Relaxed structures from a DFT study of Zn on Ga's site at the coherent twin boundary on (111) in GaSb (F-43m)

They can include metastable forms and reference structures, such as a clean host or a free molecule. Learned potentials proposed many of the starting structures, and made any amorphous part.

A guest at one site (Ga119Sb120Zn, charge -1), relaxed in r2SCAN:
240
Lattice="13.009 -7.5107 0 0 15.0215 0 0 0 35.4334" pbc="T T T"
Ga 0.002 0 0.005
Ga 4.336 0 0.005
Ga 2.169 3.754 0.005
Sb 6.5 -3.753 2.646
Sb 10.839 -3.754 2.638
Sb 8.668 0.002 2.646
Sb 6.506 3.756 2.638
Sb 10.845 3.758 2.646
Sb 0.001 7.505 2.646
Sb 4.335 7.505 2.646
Sb 8.677 7.512 2.646
Sb 2.168 11.264 2.638
Sb 0.009 0.006 2.655
Sb 4.326 0.005 2.655
Sb 2.168 3.744 2.655
Ga 8.671 -5.002 3.527
Ga 10.836 -1.252 3.527
Ga 6.496 -1.247 3.534
Ga 8.675 2.508 3.527
Ga 2.169 6.248 3.535
Ga 6.51 6.258 3.527
Ga 10.85 6.264 3.535
Ga 0.003 10.01 3.527
Ga 4.334 10.01 3.527
Ga 12.996 -4.999 3.559
Ga 4.35 2.511 3.558
Ga 2.168 13.754 3.558
Sb 8.666 -5.005 6.179
Sb 2.167 -1.215 6.191
Sb 6.49 -1.244 6.186
Sb 10.835 -1.248 6.179
Sb 0.031 2.485 6.191
Sb 4.304 2.485 6.191
Sb 8.677 2.506 6.179
Sb 13.008 2.497 6.179
Sb 2.167 6.243 6.187
Sb 6.509 6.262 6.179
Sb 10.854 6.267 6.187
Sb 4.336 10.008 6.179
Ga 10.856 -6.231 7.043
Ga 12.993 -2.531 7.043
Ga 6.488 1.279 7.043
Ga 4.352 4.98 7.043
Ga 0.031 12.518 7.044
Ga 4.304 12.519 7.043
Ga 8.663 -2.497 7.054
Zn 2.169 1.252 7.071
Ga 10.841 1.252 7.058
Ga 8.683 5.013 7.054
Ga 2.168 8.751 7.054
Ga 6.504 8.762 7.057
Sb 10.851 -6.252 9.726
Sb 4.323 -2.497 9.726
Sb 8.669 -2.503 9.731
Sb 13.007 -2.517 9.726
Sb 2.167 1.252 9.707
Sb 6.492 1.258 9.726
Sb 10.839 1.251 9.734
Sb 4.335 4.994 9.726
Sb 8.673 5.008 9.731
Sb 2.167 8.76 9.731
Sb 6.503 8.762 9.734
Sb 0.01 12.524 9.727
Ga 8.678 -5.011 10.613
Ga 10.845 -1.258 10.612
Ga 2.166 -1.22 10.627
Ga 6.496 -1.249 10.606
Ga 0.026 2.487 10.627
Ga 4.307 2.487 10.627
Ga 8.663 2.5 10.612
Ga 2.166 6.251 10.606
Ga 6.496 6.253 10.613
Ga 10.845 6.262 10.606
Ga -0.001 10.022 10.613
Ga 4.333 10.022 10.612
Sb 8.672 -5.005 13.27
Sb 13.004 -5.004 13.28
Sb 10.839 -1.253 13.27
Sb 6.501 -1.25 13.265
Sb 4.341 2.507 13.28
Sb 8.672 2.505 13.27
Sb 2.168 6.255 13.266
Sb 6.505 6.258 13.27
Sb 10.844 6.261 13.266
Sb 0.001 10.014 13.27
Sb 4.334 10.014 13.27
Sb 2.168 13.765 13.281
Ga 6.502 -3.754 14.15
Ga 8.67 0 14.15
Ga 4.334 7.509 14.15
Ga 10.839 -3.755 14.161
Ga 0.001 0.001 14.158
Ga 4.333 0.001 14.157
Ga 2.167 3.753 14.157
Ga 6.505 3.756 14.16
Ga 10.841 3.757 14.15
Ga 0 7.509 14.15
Ga 8.674 7.511 14.15
Ga 2.167 11.265 14.16
Sb 6.504 -3.754 16.81
Sb 10.838 -3.753 16.818
Sb -0.001 0 16.816
Sb 4.337 0 16.816
Sb 8.672 0.001 16.81
Sb 2.168 3.757 16.816
Sb 6.508 3.757 16.818
Sb 10.841 3.756 16.81
Sb 0 7.51 16.81
Sb 4.336 7.51 16.81
Sb 8.674 7.511 16.81
Sb 2.168 11.263 16.818
Ga 10.84 -6.259 17.699
Ga 4.336 -2.504 17.699
Ga 8.669 -2.502 17.699
Ga 2.168 1.252 17.699
Ga 6.505 1.252 17.699
Ga 10.84 1.252 17.695
Ga -0.001 5.007 17.699
Ga 4.337 5.008 17.699
Ga 8.675 5.009 17.7
Ga 2.168 8.759 17.699
Ga 6.504 8.763 17.695
Ga -0.001 12.517 17.699
Sb 10.841 -6.259 20.357
Sb 4.337 -2.504 20.356
Sb 8.672 -2.502 20.356
Sb 2.169 1.252 20.356
Sb 6.506 1.252 20.356
Sb 10.841 1.252 20.353
Sb 0 5.008 20.356
Sb 4.337 5.008 20.356
Sb 8.675 5.008 20.357
Sb 2.169 8.761 20.357
Sb 6.505 8.763 20.353
Sb 0 12.517 20.357
Ga 8.672 -5.007 21.241
Ga 2.168 -1.252 21.241
Ga 6.504 -1.251 21.243
Ga 10.84 -1.251 21.241
Ga 0 2.504 21.241
Ga 4.337 2.504 21.241
Ga 8.674 2.504 21.241
Ga 2.168 6.258 21.243
Ga 6.505 6.259 21.241
Ga 10.842 6.259 21.243
Ga 0 10.013 21.241
Ga 4.336 10.013 21.241
Sb 8.673 -5.007 23.895
Sb 2.169 -1.252 23.895
Sb 6.505 -1.251 23.897
Sb 10.842 -1.251 23.895
Sb 0.001 2.504 23.896
Sb 4.338 2.504 23.895
Sb 8.674 2.504 23.895
Sb 2.169 6.259 23.897
Sb 6.506 6.26 23.895
Sb 10.842 6.259 23.897
Sb 0.001 10.014 23.895
Sb 4.338 10.014 23.895
Ga 6.505 -3.756 24.787
Ga 10.841 -3.755 24.787
Ga 0.001 0 24.787
Ga 4.336 0 24.787
Ga 8.673 0 24.787
Ga 2.169 3.755 24.787
Ga 6.505 3.756 24.787
Ga 10.842 3.755 24.787
Ga 0 7.51 24.787
Ga 4.337 7.51 24.787
Ga 8.673 7.511 24.787
Ga 2.169 11.266 24.787
Sb 6.506 -3.755 27.459
Sb 10.843 -3.755 27.459
Sb 0.003 0.001 27.458
Sb 4.338 0.001 27.458
Sb 8.675 0.001 27.459
Sb 2.17 3.755 27.458
Sb 6.507 3.756 27.459
Sb 10.843 3.756 27.459
Sb 0.002 7.511 27.459
Sb 4.338 7.511 27.459
Sb 8.675 7.511 27.459
Sb 2.17 11.266 27.459
Ga 6.507 -1.251 28.348
Ga 2.171 6.259 28.349
Ga 10.844 6.26 28.349
Ga 8.675 -5.006 28.35
Ga 2.171 -1.251 28.351
Ga 10.843 -1.251 28.35
Ga 0.003 2.504 28.351
Ga 4.339 2.504 28.35
Ga 8.675 2.504 28.351
Ga 6.507 6.26 28.35
Ga 0.003 10.015 28.351
Ga 4.339 10.015 28.35
Sb 8.674 -5.007 31.001
Sb 2.169 -1.252 31.001
Sb 6.504 -1.251 30.998
Sb 10.842 -1.252 31.001
Sb 0.001 2.503 31.001
Sb 4.337 2.503 31.001
Sb 8.673 2.503 31.001
Sb 2.169 6.257 30.998
Sb 6.505 6.258 31.001
Sb 10.843 6.259 30.998
Sb 0.001 10.014 31.001
Sb 4.337 10.014 31.001
Ga 10.843 -6.259 31.889
Ga 4.338 -2.503 31.888
Ga 8.672 -2.502 31.885
Ga 2.17 1.252 31.892
Ga 6.505 1.252 31.889
Ga 10.842 1.252 31.889
Ga 0.002 5.007 31.889
Ga 4.337 5.006 31.889
Ga 8.676 5.008 31.886
Ga 2.17 8.76 31.885
Ga 6.506 8.762 31.888
Ga 0.002 12.518 31.889
Sb 10.844 -6.259 34.541
Sb 4.335 -2.502 34.54
Sb 8.669 -2.502 34.536
Sb 2.168 1.251 34.544
Sb 6.502 1.252 34.54
Sb 10.841 1.251 34.541
Sb 0.001 5.004 34.54
Sb 4.336 5.004 34.54
Sb 8.677 5.009 34.536
Sb 2.169 8.758 34.536
Sb 6.505 8.762 34.541
Sb 0.002 12.52 34.541
Ga 6.503 -3.754 35.427
Ga 10.837 -3.753 35.424
Ga 8.671 0.002 35.427
Ga 6.51 3.758 35.424
Ga 10.844 3.757 35.428
Ga 0.001 7.508 35.428
Ga 4.337 7.508 35.427
Ga 8.676 7.512 35.428
Ga 2.169 11.261 35.424

A guest at one site (Ga119Sb120Zn, charge -1), relaxed in r2SCAN:
240
Lattice="13.009 -7.5107 0 0 15.0215 0 0 0 35.4334" pbc="T T T"
Ga 4.336 0.001 -0.002
Ga 2.169 3.755 -0.002
Ga 6.504 3.755 -0.002
Sb 6.503 -3.756 2.644
Sb 10.84 -3.755 2.644
Sb 0 0.001 2.647
Sb 4.335 0.004 2.65
Sb 8.67 0.001 2.647
Sb 13.007 0 2.643
Sb 2.17 3.754 2.65
Sb 6.5 3.753 2.65
Sb 10.84 3.756 2.644
Sb 4.335 7.51 2.647
Sb 8.672 7.511 2.644
Sb 2.168 11.266 2.644
Ga 8.672 -5.007 3.531
Ga 13.008 -5.005 3.534
Ga 2.169 -1.253 3.534
Ga 6.502 -1.253 3.534
Ga 10.84 -1.251 3.533
Ga 8.673 2.506 3.534
Ga 2.166 6.259 3.534
Ga 6.506 6.259 3.534
Ga 10.841 6.259 3.534
Ga -0.001 10.015 3.531
Ga 4.336 10.014 3.534
Ga 4.336 2.504 3.557
Sb 8.671 -5.007 6.18
Sb 10.841 -1.253 6.183
Sb 2.167 -1.249 6.182
Sb 6.503 -1.249 6.182
Sb 0.001 2.502 6.182
Sb 4.335 2.503 6.203
Sb 8.669 2.502 6.181
Sb 2.169 6.257 6.181
Sb 6.501 6.257 6.182
Sb 10.838 6.258 6.184
Sb -0.001 10.014 6.18
Sb 4.335 10.016 6.184
Ga 10.841 -6.257 7.071
Ga 4.336 -2.501 7.077
Ga 8.671 -2.503 7.071
Ga 2.159 1.247 7.099
Ga 6.512 1.247 7.099
Ga 10.839 1.253 7.07
Ga 0.002 5.006 7.076
Ga 4.336 5.017 7.099
Ga 8.67 5.006 7.077
Ga 2.167 8.761 7.071
Ga 6.505 8.761 7.071
Ga 0.001 12.518 7.071
Sb 4.335 -2.488 9.747
Sb 8.676 -2.508 9.741
Sb 10.846 1.249 9.741
Sb 0.013 4.998 9.746
Sb 8.657 4.998 9.747
Sb 13.002 5.002 9.741
Sb 2.166 8.768 9.741
Sb 6.504 8.768 9.741
Sb 10.833 8.76 9.741
Sb 2.196 1.268 9.751
Sb 6.474 1.268 9.75
Sb 4.335 4.972 9.75
Ga 10.85 -1.259 10.614
Ga 2.15 -1.226 10.605
Ga 6.518 -1.226 10.605
Ga 0.013 2.475 10.605
Zn 4.334 2.502 10.623
Ga 8.655 2.475 10.605
Ga 13.007 2.502 10.62
Ga 2.198 6.257 10.605
Ga 6.471 6.258 10.605
Ga 10.828 6.252 10.615
Ga 4.334 10.026 10.615
Ga 8.67 10.014 10.62
Sb 4.337 2.503 13.239
Sb 8.672 -5.007 13.275
Sb 10.841 -1.252 13.271
Sb 2.177 -1.244 13.267
Sb 6.496 -1.244 13.267
Sb 0.011 2.507 13.266
Sb 8.662 2.507 13.266
Sb 2.171 6.247 13.266
Sb 6.502 6.247 13.266
Sb 10.841 6.259 13.272
Sb 0 10.014 13.275
Sb 4.336 10.013 13.272
Ga 10.849 -3.76 14.147
Ga 6.503 -3.747 14.148
Ga 0.005 0.002 14.146
Ga 8.667 0.002 14.145
Ga 10.832 3.751 14.147
Ga 0.007 7.504 14.147
Ga 4.336 7.504 14.146
Ga 8.665 7.505 14.148
Ga 2.168 11.274 14.148
Ga 4.336 0.033 14.159
Ga 2.197 3.737 14.159
Ga 6.475 3.738 14.159
Sb 6.504 -3.756 16.809
Sb 10.842 -3.755 16.808
Sb 0.003 0.001 16.807
Sb 4.337 -0.006 16.816
Sb 8.672 0.001 16.807
Sb 2.164 3.758 16.816
Sb 6.51 3.758 16.816
Sb 10.841 3.756 16.809
Sb 0 7.509 16.808
Sb 4.337 7.508 16.807
Sb 8.674 7.509 16.809
Sb 2.17 11.266 16.809
Ga 10.842 -6.259 17.691
Ga 8.672 -2.503 17.69
Ga 2.171 1.252 17.695
Ga 6.503 1.252 17.695
Ga 10.84 1.251 17.69
Ga -0.001 5.007 17.699
Ga 4.337 5.004 17.695
Ga 8.674 5.007 17.699
Ga 2.169 8.761 17.691
Ga 6.504 8.761 17.691
Ga 0.001 12.518 17.691
Ga 4.336 12.516 17.7
Sb 10.842 -6.259 20.351
Sb 8.673 -2.504 20.35
Sb 13.007 -2.502 20.356
Sb 2.169 1.251 20.354
Sb 6.507 1.251 20.354
Sb 10.842 1.252 20.35
Sb 4.338 5.008 20.354
Sb 8.677 5.009 20.357
Sb 2.169 8.762 20.35
Sb 6.505 8.762 20.351
Sb 0.001 12.518 20.351
Sb 4.337 12.515 20.357
Ga 8.673 -5.007 21.235
Ga 2.169 -1.253 21.238
Ga 6.505 -1.253 21.238
Ga 10.839 -1.251 21.238
Ga 0 2.503 21.238
Ga 4.337 2.503 21.237
Ga 8.674 2.503 21.237
Ga 2.168 6.259 21.237
Ga 6.505 6.259 21.238
Ga 10.844 6.26 21.239
Ga 0 10.014 21.235
Ga 4.337 10.011 21.239
Sb 8.674 -5.007 23.892
Sb 2.169 -1.252 23.894
Sb 6.506 -1.252 23.893
Sb 10.841 -1.251 23.894
Sb 0.001 2.504 23.893
Sb 4.338 2.504 23.893
Sb 8.675 2.504 23.893
Sb 2.169 6.259 23.893
Sb 6.506 6.259 23.894
Sb 10.844 6.26 23.894
Sb 0.001 10.015 23.892
Sb 4.337 10.013 23.894
Ga 6.505 -3.756 24.783
Ga 10.841 -3.755 24.783
Ga 0.001 0 24.785
Ga 4.337 0 24.783
Ga 8.673 0 24.785
Ga 2.169 3.755 24.783
Ga 6.505 3.755 24.783
Ga 10.842 3.756 24.783
Ga 0 7.511 24.783
Ga 4.337 7.51 24.785
Ga 8.674 7.511 24.783
Ga 2.169 11.265 24.783
Sb 6.506 -3.755 27.457
Sb 10.842 -3.755 27.456
Sb 0.002 0.001 27.458
Sb 4.338 0.001 27.457
Sb 8.674 0.001 27.458
Sb 2.17 3.756 27.456
Sb 6.506 3.756 27.457
Sb 10.842 3.756 27.457
Sb 0.001 7.512 27.456
Sb 4.338 7.511 27.458
Sb 8.674 7.512 27.457
Sb 2.17 11.267 27.457
Ga 8.675 -5.006 28.347
Ga 2.171 -1.251 28.347
Ga 6.506 -1.251 28.347
Ga 10.843 -1.251 28.347
Ga 0.002 2.505 28.347
Ga 4.338 2.505 28.348
Ga 8.675 2.505 28.347
Ga 2.17 6.26 28.347
Ga 6.507 6.26 28.347
Ga 10.843 6.26 28.347
Ga 0.002 10.015 28.347
Ga 4.338 10.016 28.347
Sb 8.673 -5.007 30.999
Sb 2.169 -1.251 30.999
Sb 6.504 -1.251 30.999
Sb 10.841 -1.252 30.998
Sb 0.001 2.504 30.999
Sb 4.336 2.504 30.999
Sb 8.672 2.504 30.999
Sb 2.168 6.259 30.999
Sb 6.504 6.259 30.999
Sb 10.84 6.259 30.999
Sb 0 10.015 30.999
Sb 4.337 10.015 30.999
Ga 10.842 -6.259 31.885
Ga 4.337 -2.503 31.887
Ga 8.673 -2.503 31.885
Ga 2.169 1.252 31.887
Ga 6.505 1.252 31.887
Ga 10.841 1.252 31.885
Ga 0.001 5.007 31.886
Ga 4.337 5.008 31.887
Ga 8.673 5.007 31.886
Ga 2.169 8.763 31.885
Ga 6.505 8.763 31.885
Ga 0.001 12.519 31.885
Sb 10.841 -6.259 34.538
Sb 4.336 -2.502 34.54
Sb 8.672 -2.503 34.538
Sb 2.168 1.252 34.54
Sb 6.503 1.252 34.54
Sb 10.839 1.252 34.538
Sb 0 5.007 34.539
Sb 4.336 5.007 34.54
Sb 8.671 5.007 34.54
Sb 2.168 8.762 34.538
Sb 6.504 8.762 34.538
Sb 0 12.518 34.538
Ga 6.504 -3.756 35.426
Ga 10.84 -3.754 35.425
Ga 0 0 35.428
Ga 8.672 0.001 35.428
Ga 10.841 3.756 35.426
Ga -0.001 7.511 35.425
Ga 4.336 7.511 35.428
Ga 8.673 7.511 35.426
Ga 2.168 11.266 35.426

A guest at one site (Ga119Sb120Zn, charge -1), relaxed in r2SCAN:
240
Lattice="13.009 -7.5107 0 0 15.0215 0 0 0 35.4334" pbc="T T T"
Ga 4.337 -0.015 0.019
Ga 2.155 3.763 0.018
Ga 6.519 3.763 0.019
Sb 10.836 -3.753 2.642
Sb 0.013 0.008 2.648
Sb 8.659 0.008 2.648
Sb 13.004 0.003 2.642
Sb 10.846 3.758 2.642
Sb 4.336 7.495 2.648
Sb 8.677 7.514 2.642
Sb 2.168 11.26 2.642
Sb 6.505 11.261 2.642
Sb 4.336 0.036 2.653
Sb 2.199 3.737 2.653
Sb 6.474 3.737 2.653
Ga 8.673 -5.007 3.514
Ga 2.199 -1.251 3.502
Ga 6.474 -1.25 3.502
Ga 10.831 -1.246 3.513
Ga 0.017 2.53 3.502
Zn 4.337 2.504 3.52
Ga 8.657 2.53 3.502
Ga 2.154 6.232 3.502
Ga 6.519 6.232 3.502
Ga 10.852 6.265 3.513
Ga 0.001 10.014 3.515
Ga 4.337 10.003 3.514
Sb 4.336 2.504 6.137
Sb 8.672 -5.007 6.171
Sb 10.841 -1.252 6.171
Sb 2.17 -1.24 6.166
Sb 6.502 -1.24 6.166
Sb 0.011 2.5 6.166
Sb 8.661 2.5 6.166
Sb 2.177 6.251 6.166
Sb 6.495 6.251 6.165
Sb 10.84 6.259 6.172
Sb 0 10.014 6.171
Sb 4.336 10.015 6.172
Ga 4.337 -2.497 7.05
Ga 0.006 5.004 7.05
Ga 8.667 5.004 7.05
Ga 10.849 -6.254 7.051
Ga 8.665 -2.499 7.051
Ga 2.197 1.269 7.062
Ga 6.476 1.269 7.062
Ga 10.833 1.256 7.051
Ga 4.337 4.974 7.062
Ga 2.169 8.754 7.051
Ga 6.505 8.754 7.051
Ga 0.008 12.523 7.051
Sb 10.841 -6.259 9.73
Sb 4.335 -2.503 9.73
Sb 8.67 -2.503 9.73
Sb 2.164 1.25 9.738
Sb 6.507 1.25 9.738
Sb 10.839 1.252 9.73
Sb 0 5.006 9.729
Sb 4.335 5.01 9.738
Sb 8.671 5.006 9.73
Sb 2.167 8.761 9.73
Sb 6.504 8.761 9.73
Sb 0 12.518 9.73
Ga 2.167 -1.252 10.622
Ga 6.502 -1.252 10.622
Ga 10.84 -1.253 10.616
Ga -0.001 2.503 10.622
Ga 4.335 2.503 10.619
Ga 8.671 2.503 10.622
Ga 13.007 2.503 10.616
Ga 2.167 6.258 10.622
Ga 6.503 6.258 10.622
Ga 10.839 6.258 10.616
Ga 4.335 10.014 10.616
Ga 8.671 10.014 10.615
Sb 8.672 -5.007 13.272
Sb 13.008 -5.006 13.277
Sb 2.169 -1.253 13.277
Sb 6.504 -1.253 13.277
Sb 10.84 -1.251 13.272
Sb 4.336 2.504 13.275
Sb 8.674 2.505 13.276
Sb 2.166 6.259 13.276
Sb 6.506 6.259 13.276
Sb 10.841 6.259 13.272
Sb 0 10.014 13.272
Sb 4.336 10.014 13.272
Ga 10.839 -3.755 14.159
Ga 0 0 14.158
Ga 4.336 0 14.16
Ga 8.672 0 14.158
Ga 13.007 0 14.159
Ga 2.168 3.755 14.16
Ga 6.503 3.755 14.16
Ga 10.841 3.756 14.159
Ga 4.336 7.51 14.158
Ga 8.673 7.511 14.159
Ga 2.168 11.264 14.159
Ga 6.504 11.264 14.159
Sb 6.504 -3.756 16.816
Sb 10.84 -3.755 16.816
Sb 0 0 16.815
Sb 4.336 0 16.817
Sb 8.673 0 16.815
Sb 2.168 3.756 16.817
Sb 6.505 3.756 16.817
Sb 10.842 3.756 16.816
Sb -0.001 7.511 16.816
Sb 4.336 7.511 16.815
Sb 8.674 7.511 16.816
Sb 2.168 11.265 16.816
Ga 10.841 -6.259 17.702
Ga 4.336 -2.504 17.701
Ga 8.672 -2.504 17.702
Ga 2.168 1.252 17.702
Ga 6.504 1.252 17.702
Ga 10.84 1.252 17.702
Ga -0.001 5.007 17.701
Ga 4.336 5.007 17.702
Ga 8.673 5.007 17.701
Ga 2.168 8.762 17.702
Ga 6.504 8.762 17.702
Ga 0 12.518 17.702
Sb 10.841 -6.259 20.358
Sb 4.337 -2.504 20.357
Sb 8.673 -2.503 20.358
Sb 2.168 1.252 20.358
Sb 6.505 1.252 20.358
Sb 10.841 1.252 20.358
Sb 0 5.007 20.357
Sb 4.337 5.007 20.358
Sb 8.673 5.008 20.357
Sb 2.168 8.762 20.358
Sb 6.505 8.762 20.358
Sb 0.001 12.518 20.358
Ga 8.672 -5.007 21.244
Ga 2.168 -1.252 21.244
Ga 6.504 -1.252 21.244
Ga 10.84 -1.252 21.244
Ga 0 2.504 21.244
Ga 4.336 2.503 21.244
Ga 8.672 2.504 21.244
Ga 2.168 6.258 21.244
Ga 6.505 6.258 21.244
Ga 10.841 6.259 21.244
Ga 0 10.014 21.244
Ga 4.336 10.014 21.244
Sb 8.673 -5.007 23.897
Sb 2.169 -1.252 23.897
Sb 6.504 -1.252 23.897
Sb 10.841 -1.252 23.897
Sb 0.001 2.504 23.897
Sb 4.337 2.504 23.897
Sb 8.673 2.504 23.897
Sb 2.168 6.259 23.897
Sb 6.506 6.259 23.897
Sb 10.842 6.259 23.897
Sb 0.001 10.014 23.897
Sb 4.337 10.014 23.897
Ga 6.505 -3.756 24.789
Ga 10.841 -3.756 24.789
Ga 0.001 0 24.788
Ga 4.336 0 24.79
Ga 8.672 0 24.788
Ga 2.168 3.755 24.79
Ga 6.504 3.755 24.79
Ga 10.841 3.755 24.79
Ga 0 7.511 24.789
Ga 4.336 7.51 24.788
Ga 8.673 7.511 24.79
Ga 2.168 11.266 24.79
Sb 6.506 -3.755 27.46
Sb 10.843 -3.755 27.46
Sb 0.003 0.001 27.458
Sb 4.338 0.001 27.461
Sb 8.673 0.001 27.458
Sb 2.17 3.755 27.46
Sb 6.505 3.755 27.46
Sb 10.842 3.756 27.46
Sb 0.002 7.511 27.46
Sb 4.338 7.509 27.458
Sb 8.674 7.511 27.46
Sb 2.17 11.267 27.46
Ga 10.841 -1.25 28.349
Ga 10.845 6.261 28.349
Ga 4.338 10.013 28.349
Ga 8.675 -5.006 28.352
Ga 2.17 -1.251 28.353
Ga 6.506 -1.251 28.353
Ga 0.003 2.504 28.353
Ga 4.338 2.504 28.356
Ga 8.674 2.504 28.353
Ga 2.171 6.259 28.353
Ga 6.506 6.259 28.353
Ga 0.002 10.015 28.352
Sb 8.673 -5.007 31.002
Sb 2.17 -1.25 31.002
Sb 6.504 -1.25 31.002
Sb 10.838 -1.25 30.997
Sb 0.003 2.504 31.002
Sb 4.337 2.503 31.005
Sb 8.671 2.504 31.002
Sb 2.17 6.256 31.002
Sb 6.504 6.256 31.002
Sb 10.845 6.261 30.997
Sb 0.001 10.014 31.002
Sb 4.337 10.01 30.997
Ga 10.844 -6.257 31.888
Ga 8.672 -2.502 31.888
Ga 13.006 -2.501 31.884
Ga 2.17 1.253 31.899
Ga 6.505 1.253 31.899
Ga 10.84 1.253 31.888
Ga 4.338 5.006 31.899
Ga 8.678 5.01 31.884
Ga 2.169 8.76 31.888
Ga 6.506 8.76 31.888
Ga 0.004 12.519 31.888
Ga 4.338 12.513 31.884
Sb 10.846 -6.257 34.54
Sb 8.669 -2.501 34.54
Sb 13.007 -2.502 34.531
Sb 2.178 1.257 34.549
Sb 6.495 1.257 34.549
Sb 10.837 1.254 34.54
Sb 4.337 4.996 34.549
Sb 8.675 5.008 34.531
Sb 2.169 8.758 34.54
Sb 6.504 8.758 34.54
Sb 0.004 12.521 34.54
Sb 4.337 12.516 34.532
Ga 10.84 -3.75 35.422
Ga 0.01 0.005 35.428
Ga 8.665 0.005 35.428
Ga 13.005 -0.001 35.422
Ga 10.843 3.76 35.422
Ga 4.337 7.501 35.428
Ga 8.679 7.51 35.422
Ga 2.172 11.262 35.422
Ga 6.502 11.262 35.422
